Relaxed structures: P-1 HfZrO4(001) [baddeleyite (001)] on Pcca BiGaO3(001)

1 cell of HfZrO4(001) on 1 of BiGaO3(001), with [100] along [010]; the film is strained by +4.2% and +0.5% in the plane and −2.2% along its normal. The learned potential PET-MAD placed the film on the substrate, for up to three pairs of terminations. DFT then relaxed up to 6 Å on each side of the interface, with the rest of the substrate held and the rest of the film rigid, and the same atoms of each slab alone.

The interface (8 Bi, 8 Ga, 8 Hf, 56 O and 8 Zr atoms), relaxed in r2SCAN+rVV10:
88
Lattice="5.1431 0 0 0 5.4134 0 0 0 53.76" pbc="T T F"
O 3.397 3.028 6.715
Bi 4.869 4.145 7.725
Ga 2.709 2.04 8.056
O 0.915 2.176 8.373
O 3.631 0.543 8.645
O 3.619 3.261 9.341
O 0.881 4.848 9.836
Bi 5.062 1.34 10.143
Ga 2.452 4.161 10.486
O 1.88 2.678 11.5
O 3.313 5.403 11.559
Ga 2.572 1.353 12.612
Bi 0 4.06 12.877
O 1.187 0.512 13.498
O 3.956 2.194 13.498
O 1.187 3.219 14.506
O 3.956 4.901 14.506
Bi 0 1.353 15.127
Ga 2.572 4.06 15.393
O 1.854 0 16.472
O 3.289 2.707 16.472
Ga 2.572 1.353 17.551
Bi 0 4.06 17.816
O 3.956 0.512 18.437
O 1.187 2.194 18.437
O 3.956 3.219 19.445
O 1.187 4.901 19.445
Bi 0 1.353 20.066
Ga 2.572 4.06 20.331
O 1.85 2.692 21.385
O 3.255 5.411 21.426
Ga 2.567 1.374 22.494
Bi 0.027 4.062 22.746
O 1.237 0.485 23.431
O 3.986 2.189 23.351
O 1.297 3.145 24.249
O 4.017 4.888 24.408
Bi 0.036 1.357 24.995
Ga 2.585 4.054 25.195
O 1.691 5.311 26.254
O 3.129 2.886 26.519
O 4.497 0.538 27.943
Zr 1.107 5.075 28.077
Hf 3.659 2.343 28.295
O 0.31 3.236 28.44
O 2.056 1.198 29.198
O 2.575 3.952 29.368
O 4.367 1.811 30.359
Hf 1.053 2.715 30.418
Zr 3.332 0.072 30.746
O 5.124 4.467 30.906
O 1.735 1.195 31.762
O 2.2 3.768 31.95
O 4.02 0.61 32.711
Zr 0.642 4.941 32.92
Hf 2.875 2.244 33.332
O 4.63 3.315 33.546
O 1.314 1.085 34.302
O 1.784 3.865 34.499
O 3.614 1.637 35.25
Hf 0.225 2.71 35.468
Zr 2.457 0.014 35.88
O 4.223 4.345 36.09
O 0.88 1.181 36.856
O 1.356 3.767 37.053
O 3.153 0.598 37.819
Zr 4.919 4.929 38.029
Hf 2.009 2.232 38.441
O 3.763 3.304 38.654
O 0.447 1.073 39.41
O 0.917 3.853 39.607
O 2.747 1.625 40.359
Hf 4.501 2.698 40.576
Zr 1.59 0.002 40.988
O 3.356 4.333 41.198
O 0.041 1.196 41.929
O 0.467 3.758 42.24
O 2.316 0.621 42.888
Zr 4.025 4.888 43.184
Hf 1.139 2.187 43.539
O 2.871 3.316 43.832
O 4.809 0.989 44.432
O 5.128 3.829 44.962
O 1.996 1.471 45.401
Hf 3.538 2.705 45.821
Zr 0.765 0.079 46.078
O 2.401 4.171 46.561
O 4.68 1.393 46.962

The strained slab of P-1 HfZrO4(001) [baddeleyite (001)] alone (8 Hf, 32 O and 8 Zr atoms), relaxed in r2SCAN+rVV10:
48
Lattice="5.1431 0 0 0 5.4134 0 0 0 33.6" pbc="T T F"
O 2.58 3.517 6.797
O 4.839 0.736 7.227
Zr 1.355 4.824 7.676
Hf 3.714 2.208 7.947
O 0.118 3.437 8.351
O 2.124 1.08 8.803
O 2.442 3.923 9.324
O 4.37 1.617 9.942
Hf 0.966 2.726 10.22
Zr 3.224 0.023 10.575
O 4.938 4.305 10.86
O 1.636 1.157 11.518
O 2.072 3.72 11.823
O 3.896 0.581 12.557
Zr 0.519 4.912 12.767
Hf 2.751 2.214 13.178
O 4.506 3.286 13.392
O 1.19 1.056 14.148
O 1.66 3.835 14.345
O 3.49 1.608 15.097
Hf 0.101 2.681 15.314
Zr 2.333 5.398 15.726
O 4.099 4.316 15.936
O 0.756 1.152 16.702
O 1.232 3.738 16.9
O 3.03 0.569 17.666
Zr 4.795 4.9 17.875
Hf 1.885 2.203 18.287
O 3.639 3.275 18.501
O 0.324 1.044 19.256
O 0.793 3.824 19.453
O 2.624 1.596 20.205
Hf 4.377 2.669 20.423
Zr 1.466 5.386 20.835
O 3.232 4.304 21.045
O 5.061 1.167 21.775
O 0.344 3.729 22.086
O 2.192 0.592 22.734
Zr 3.901 4.859 23.03
Hf 1.015 2.158 23.385
O 2.747 3.286 23.678
O 4.686 0.96 24.278
O 5.004 3.8 24.808
O 1.872 1.442 25.247
Hf 3.415 2.675 25.668
Zr 0.641 0.05 25.924
O 2.278 4.141 26.407
O 4.556 1.364 26.809

The interface (8 Bi, 8 Ga, 8 Hf, 56 O and 8 Zr atoms), relaxed in r2SCAN+rVV10:
88
Lattice="5.1431 0 0 0 5.4134 0 0 0 53.76" pbc="T T F"
O 3.397 3.028 6.838
Bi 4.869 4.145 7.848
Ga 2.709 2.04 8.179
O 0.915 2.176 8.495
O 3.631 0.543 8.767
O 3.619 3.261 9.463
O 0.881 4.848 9.959
Bi 5.062 1.34 10.266
Ga 2.452 4.161 10.608
O 1.88 2.678 11.622
O 3.313 5.403 11.681
Ga 2.572 1.353 12.734
Bi 0 4.06 13
O 1.187 0.512 13.621
O 3.956 2.194 13.621
O 1.187 3.219 14.628
O 3.956 4.901 14.628
Bi 0 1.353 15.25
Ga 2.572 4.06 15.515
O 1.854 0 16.594
O 3.289 2.707 16.594
Ga 2.572 1.353 17.673
Bi 0 4.06 17.939
O 3.956 0.512 18.56
O 1.187 2.194 18.56
O 3.956 3.219 19.567
O 1.187 4.901 19.567
Bi 0 1.353 20.189
Ga 2.572 4.06 20.454
O 1.829 2.676 21.487
O 3.229 5.386 21.582
Ga 2.663 1.449 22.61
Bi 0.103 4.117 22.876
O 4.273 2.146 23.214
O 1.562 0.486 23.785
O 1.537 3.214 24.231
O 4.269 4.79 24.723
Bi 0.287 1.521 25.16
Ga 2.554 4.403 25.271
O 1.806 0.325 26.419
O 2.208 3.193 26.787
O 4.326 0.245 27.505
Hf 0.848 4.535 27.858
Zr 3.107 1.729 28.046
O 4.784 2.914 28.315
O 1.521 0.668 29.091
O 1.927 3.52 29.384
O 3.77 1.238 30.074
Zr 0.375 2.319 30.296
Hf 2.638 5.026 30.719
O 4.391 3.962 30.919
O 1.063 0.764 31.668
O 1.526 3.388 31.903
O 3.365 0.216 32.637
Hf 5.118 4.556 32.855
Zr 2.207 1.839 33.267
O 3.973 2.921 33.477
O 0.631 0.671 34.243
O 1.107 3.499 34.44
O 2.904 1.254 35.206
Zr 4.67 2.337 35.416
Hf 1.759 5.034 35.828
O 3.514 3.962 36.041
O 0.198 0.78 36.797
O 0.668 3.413 36.994
O 2.498 0.227 37.746
Hf 4.252 4.568 37.963
Zr 1.341 1.85 38.375
O 3.107 2.933 38.585
O 4.907 0.683 39.351
O 0.24 3.51 39.549
O 2.038 1.266 40.315
Zr 3.803 2.348 40.524
Hf 0.893 5.046 40.936
O 2.647 3.974 41.15
O 4.501 0.82 41.865
O 4.926 3.444 42.183
O 1.656 0.27 42.817
Hf 3.359 4.557 43.123
Zr 0.493 1.841 43.467
O 2.195 3.007 43.786
O 4.148 0.645 44.36
O 4.412 3.547 44.926
O 1.322 1.131 45.346
Zr 2.831 2.407 45.817
Hf 0.065 5.177 46.003
O 1.65 3.859 46.532
O 3.982 1.049 46.912

The strained slab of P-1 HfZrO4(001) [baddeleyite (001)] alone (8 Hf, 32 O and 8 Zr atoms), relaxed in r2SCAN+rVV10:
48
Lattice="5.1431 0 0 0 5.4134 0 0 0 33.6" pbc="T T F"
O 2.026 3.112 6.783
O 4.344 0.302 7.206
Hf 0.815 4.392 7.699
Zr 3.172 1.766 7.895
O 4.7 3.026 8.347
O 1.592 0.623 8.786
O 1.869 3.525 9.331
O 3.803 1.186 9.933
Zr 0.371 2.331 10.232
Hf 2.649 5.031 10.578
O 4.354 3.915 10.871
O 1.074 0.733 11.516
O 1.507 3.359 11.827
O 3.36 0.205 12.543
Hf 5.113 4.546 12.761
Zr 2.202 1.828 13.173
O 3.968 2.911 13.383
O 0.626 0.661 14.148
O 1.102 3.488 14.346
O 2.899 1.244 15.112
Zr 4.665 2.326 15.321
Hf 1.754 5.024 15.733
O 3.509 3.952 15.947
O 0.193 0.769 16.703
O 0.663 3.402 16.9
O 2.493 0.217 17.651
Hf 4.247 4.557 17.869
Zr 1.336 1.84 18.281
O 3.101 2.922 18.491
O 4.902 0.673 19.256
O 0.235 3.5 19.454
O 2.033 1.255 20.22
Zr 3.798 2.338 20.43
Hf 0.888 5.035 20.841
O 2.642 3.963 21.055
O 4.496 0.809 21.771
O 4.921 3.434 22.088
O 1.651 0.26 22.722
Hf 3.354 4.546 23.028
Zr 0.488 1.83 23.373
O 2.19 2.997 23.692
O 4.143 0.634 24.266
O 4.407 3.536 24.831
O 1.317 1.121 25.252
Zr 2.826 2.397 25.723
Hf 0.06 5.166 25.908
O 1.645 3.848 26.438
O 3.977 1.039 26.818
